Relaxed structures from a DFT study of C on Al's site next to a vacancy of O in Al2O3 (R-3c)

They can include metastable forms, forms that only their symmetry keeps from distorting, and reference structures, such as a clean host or a free molecule. Many lattices were held, and may come from another functional. Learned potentials proposed many of the starting structures, and made any amorphous part.

A supercell with the defect (31 Al, 1 C and 47 O atoms, charge +3), relaxed in r2SCAN:
79
Lattice="4.7596 8.2438 0 9.5191 0 0 4.7596 -2.7479 -8.6642" pbc="T T T"
Al 9.535 -0.043 -8.516
Al 14.318 0.045 -8.516
Al 11.928 3.992 -8.367
Al 16.646 4.133 -8.306
O 5.836 -1.409 -7.661
C 7.128 -1.383 -7.68
O 12.536 5.736 -7.68
O 10.445 -1.361 -7.554
O 7.766 -0.269 -7.601
O 12.695 -0.134 -7.586
O 10.233 1.474 -7.602
O 15.007 1.482 -7.557
O 8.054 2.721 -7.564
O 14.961 4.044 -7.56
O 10.281 4.064 -7.636
O 17.429 5.61 -7.554
O 12.835 2.732 -7.547
Al 7.088 1.349 -6.686
Al 11.906 1.33 -6.74
Al 9.563 5.47 -6.69
Al 14.307 5.55 -6.667
Al 11.955 -1.387 -6.266
Al 9.506 2.705 -6.269
Al 14.268 2.761 -6.229
O 4.083 -1.495 -5.421
O 8.835 -1.457 -5.358
O 6.389 0.113 -5.366
O 11.231 0.095 -5.419
O 8.575 1.333 -5.445
O 13.347 1.394 -5.39
O 6.404 2.641 -5.406
O 11.15 2.601 -5.426
O 8.81 4.21 -5.435
O 13.535 4.277 -5.43
O 11.003 5.464 -5.398
O 15.759 5.513 -5.381
Al 7.147 -1.384 -4.692
Al 9.611 0.049 -4.662
Al 4.716 0.034 -4.563
Al 7.157 4.108 -4.585
Al 11.893 4.051 -4.573
Al 7.087 1.433 -4.078
Al 11.909 1.387 -4.065
Al 9.523 5.425 -4.108
Al 14.337 5.498 -4.052
O 12.594 5.55 -3.358
O 10.361 6.93 -3.35
O 7.935 -0.093 -3.339
O 7.88 2.851 -3.254
O 12.622 2.902 -3.259
O 10.46 4.119 -3.267
O 7.902 5.339 -3.275
O 3.296 -0.012 -3.212
O 10.213 1.221 -3.25
O 5.472 1.254 -3.248
O 5.692 4.135 -3.225
O 15.037 7.034 -3.167
Al 7.219 6.773 -2.521
Al 4.746 2.748 -2.399
Al 9.537 2.767 -2.411
Al 11.817 6.824 -2.183
Al 9.291 0.015 -2.084
Al 11.847 4.02 -1.851
Al 7.136 4.11 -1.92
Al 4.712 0.124 -1.84
O 8.776 1.437 -1.106
O 4.115 1.576 -1.109
O 6.263 2.782 -1.066
O 10.853 2.787 -1.122
O 4.008 4.052 -1.093
O 8.742 4.066 -1.076
O 6.399 5.736 -1.101
O 13.346 6.901 -1.073
O 8.501 6.958 -1.058
O 6.382 -0.122 -1.042
O 11.155 5.589 -1.039
Al 7.149 1.39 -0.224
Al 4.732 5.501 -0.25
Al 9.518 5.493 -0.215

A supercell with the defect (31 Al, 1 C and 47 O atoms, charge +3), relaxed in HSE06:
79
Lattice="4.7596 8.2438 0 9.5191 0 0 4.7596 -2.7479 -8.6642" pbc="T T T"
Al 9.538 -0.044 -8.517
Al 14.318 0.047 -8.518
Al 11.928 3.989 -8.366
Al 16.646 4.134 -8.303
O 5.842 -1.41 -7.663
C 7.128 -1.385 -7.679
O 12.533 5.74 -7.682
O 10.446 -1.362 -7.554
O 7.763 -0.276 -7.601
O 12.696 -0.135 -7.587
O 10.232 1.474 -7.602
O 15.009 1.482 -7.557
O 8.054 2.721 -7.563
O 14.961 4.044 -7.559
O 10.282 4.064 -7.635
O 17.429 5.61 -7.552
O 12.836 2.73 -7.548
Al 7.088 1.349 -6.686
Al 11.906 1.329 -6.741
Al 9.563 5.469 -6.689
Al 14.31 5.55 -6.665
Al 11.957 -1.388 -6.266
Al 9.506 2.704 -6.268
Al 14.268 2.761 -6.227
O 4.084 -1.496 -5.421
O 8.837 -1.457 -5.356
O 6.389 0.113 -5.364
O 11.232 0.095 -5.42
O 8.575 1.332 -5.447
O 13.347 1.394 -5.389
O 6.403 2.641 -5.406
O 11.15 2.601 -5.426
O 8.811 4.21 -5.435
O 13.535 4.278 -5.43
O 11.003 5.464 -5.396
O 15.759 5.513 -5.38
Al 7.147 -1.384 -4.692
Al 9.612 0.051 -4.665
Al 4.716 0.034 -4.563
Al 7.158 4.108 -4.586
Al 11.894 4.051 -4.574
Al 7.086 1.433 -4.076
Al 11.909 1.387 -4.064
Al 9.525 5.425 -4.106
Al 14.337 5.501 -4.049
O 12.594 5.552 -3.358
O 7.932 -0.092 -3.339
O 10.212 1.22 -3.251
O 7.88 2.852 -3.256
O 12.621 2.902 -3.259
O 10.461 4.12 -3.267
O 7.903 5.339 -3.276
O 10.361 6.93 -3.349
O 3.295 -0.011 -3.21
O 5.471 1.254 -3.248
O 5.692 4.136 -3.224
O 15.037 7.036 -3.165
Al 7.22 6.772 -2.524
Al 4.747 2.748 -2.401
Al 9.537 2.768 -2.414
Al 11.816 6.823 -2.181
Al 9.286 0.015 -2.087
Al 7.136 4.11 -1.918
Al 4.712 0.125 -1.837
Al 11.846 4.019 -1.848
O 8.775 1.437 -1.107
O 4.119 1.58 -1.111
O 6.265 2.783 -1.067
O 10.848 2.79 -1.125
O 4.007 4.052 -1.093
O 8.741 4.069 -1.076
O 6.399 5.739 -1.1
O 13.345 6.903 -1.073
O 8.499 6.96 -1.058
O 6.382 -0.122 -1.041
O 11.155 5.589 -1.037
Al 4.732 5.501 -0.251
Al 7.151 1.39 -0.226
Al 9.518 5.494 -0.216

A supercell with the defect (31 Al, 1 C and 47 O atoms, charge +3), relaxed in PBEsol:
79
Lattice="4.7596 8.2438 0 9.5191 0 0 4.7596 -2.7479 -8.6642" pbc="T T T"
Al 9.53 -0.043 -8.512
Al 14.319 0.043 -8.512
Al 11.928 3.997 -8.365
Al 16.645 4.132 -8.304
O 5.833 -1.411 -7.661
C 7.128 -1.383 -7.681
O 12.539 5.734 -7.684
O 10.447 -1.36 -7.554
O 7.768 -0.266 -7.6
O 12.696 -0.135 -7.584
O 10.231 1.474 -7.601
O 15.005 1.484 -7.557
O 8.055 2.718 -7.564
O 14.956 4.044 -7.562
O 10.278 4.062 -7.637
O 17.428 5.612 -7.553
O 12.836 2.729 -7.548
Al 7.089 1.348 -6.691
Al 11.905 1.329 -6.742
Al 9.561 5.472 -6.693
Al 14.303 5.55 -6.674
Al 11.953 -1.388 -6.262
Al 9.506 2.705 -6.266
Al 14.268 2.761 -6.227
O 4.084 -1.497 -5.418
O 8.834 -1.457 -5.369
O 6.385 0.113 -5.377
O 11.233 0.095 -5.416
O 8.572 1.332 -5.442
O 13.344 1.396 -5.39
O 6.404 2.64 -5.408
O 11.149 2.599 -5.425
O 8.81 4.211 -5.435
O 13.534 4.28 -5.431
O 11.003 5.462 -5.408
O 15.757 5.512 -5.381
Al 7.146 -1.384 -4.701
Al 9.609 0.047 -4.659
Al 4.715 0.035 -4.564
Al 7.156 4.107 -4.588
Al 11.893 4.051 -4.575
Al 7.091 1.432 -4.077
Al 11.908 1.388 -4.061
Al 9.523 5.427 -4.106
Al 14.335 5.496 -4.052
O 12.592 5.546 -3.357
O 7.937 -0.095 -3.341
O 7.881 2.853 -3.254
O 12.624 2.903 -3.259
O 10.464 4.121 -3.265
O 7.901 5.336 -3.275
O 10.356 6.934 -3.347
O 3.295 -0.01 -3.21
O 10.214 1.22 -3.246
O 5.472 1.251 -3.248
O 5.693 4.132 -3.226
O 15.033 7.034 -3.172
Al 7.216 6.775 -2.524
Al 4.748 2.745 -2.399
Al 9.538 2.769 -2.409
Al 11.821 6.824 -2.185
Al 9.299 0.016 -2.076
Al 7.135 4.112 -1.918
Al 4.714 0.121 -1.839
Al 11.849 4.02 -1.849
O 8.777 1.44 -1.102
O 4.101 1.574 -1.105
O 6.26 2.781 -1.067
O 10.861 2.775 -1.117
O 4.011 4.051 -1.094
O 8.745 4.063 -1.078
O 6.398 5.74 -1.104
O 13.349 6.903 -1.068
O 8.502 6.956 -1.06
O 6.384 -0.123 -1.039
O 11.16 5.587 -1.034
Al 7.147 1.39 -0.224
Al 4.734 5.5 -0.25
Al 9.517 5.494 -0.219

A supercell with the defect (31 Al, 1 C and 47 O atoms, charge +3), relaxed in RPBE:
79
Lattice="4.7596 8.2438 0 9.5191 0 0 4.7596 -2.7479 -8.6642" pbc="T T T"
Al 9.528 -0.045 -8.514
Al 14.322 0.042 -8.515
Al 11.927 3.999 -8.368
Al 16.645 4.131 -8.302
O 5.83 -1.415 -7.67
C 7.127 -1.385 -7.687
O 12.542 5.73 -7.69
O 10.441 -1.359 -7.555
O 7.768 -0.264 -7.601
O 12.7 -0.132 -7.585
O 10.233 1.469 -7.603
O 15.008 1.479 -7.558
O 8.051 2.717 -7.564
O 14.957 4.048 -7.563
O 10.279 4.068 -7.64
O 17.429 5.608 -7.552
O 12.83 2.73 -7.549
Al 7.089 1.347 -6.691
Al 11.904 1.328 -6.743
Al 9.561 5.472 -6.693
Al 14.302 5.55 -6.673
Al 11.953 -1.388 -6.263
Al 9.505 2.704 -6.267
Al 14.267 2.761 -6.228
O 4.083 -1.493 -5.419
O 8.832 -1.453 -5.373
O 6.381 0.108 -5.381
O 11.231 0.091 -5.416
O 8.575 1.331 -5.443
O 13.348 1.396 -5.39
O 6.402 2.644 -5.408
O 11.145 2.602 -5.426
O 8.808 4.207 -5.436
O 13.531 4.277 -5.433
O 11.008 5.462 -5.412
O 15.761 5.513 -5.381
Al 7.146 -1.384 -4.701
Al 9.61 0.047 -4.658
Al 4.714 0.036 -4.563
Al 7.157 4.107 -4.587
Al 11.893 4.05 -4.576
Al 7.091 1.432 -4.076
Al 11.908 1.388 -4.061
Al 9.522 5.427 -4.105
Al 14.336 5.496 -4.051
O 7.936 -0.09 -3.336
O 7.885 2.848 -3.253
O 12.626 2.9 -3.261
O 10.46 4.12 -3.265
O 7.903 5.341 -3.274
O 12.597 5.545 -3.35
O 10.351 6.932 -3.338
O 3.288 -0.007 -3.206
O 10.221 1.221 -3.241
O 5.474 1.255 -3.247
O 5.689 4.131 -3.225
O 15.036 7.031 -3.168
Al 7.217 6.777 -2.521
Al 4.745 2.744 -2.399
Al 9.541 2.767 -2.408
Al 11.822 6.826 -2.182
Al 9.306 0.015 -2.073
Al 7.135 4.112 -1.918
Al 4.713 0.122 -1.838
Al 11.849 4.02 -1.849
O 8.781 1.434 -1.097
O 4.088 1.571 -1.106
O 6.263 2.778 -1.068
O 10.872 2.765 -1.118
O 4.008 4.054 -1.094
O 8.746 4.066 -1.079
O 6.396 5.737 -1.104
O 13.355 6.904 -1.066
O 8.504 6.958 -1.059
O 6.381 -0.118 -1.038
O 11.157 5.584 -1.035
Al 7.149 1.389 -0.224
Al 4.735 5.5 -0.25
Al 9.516 5.496 -0.22
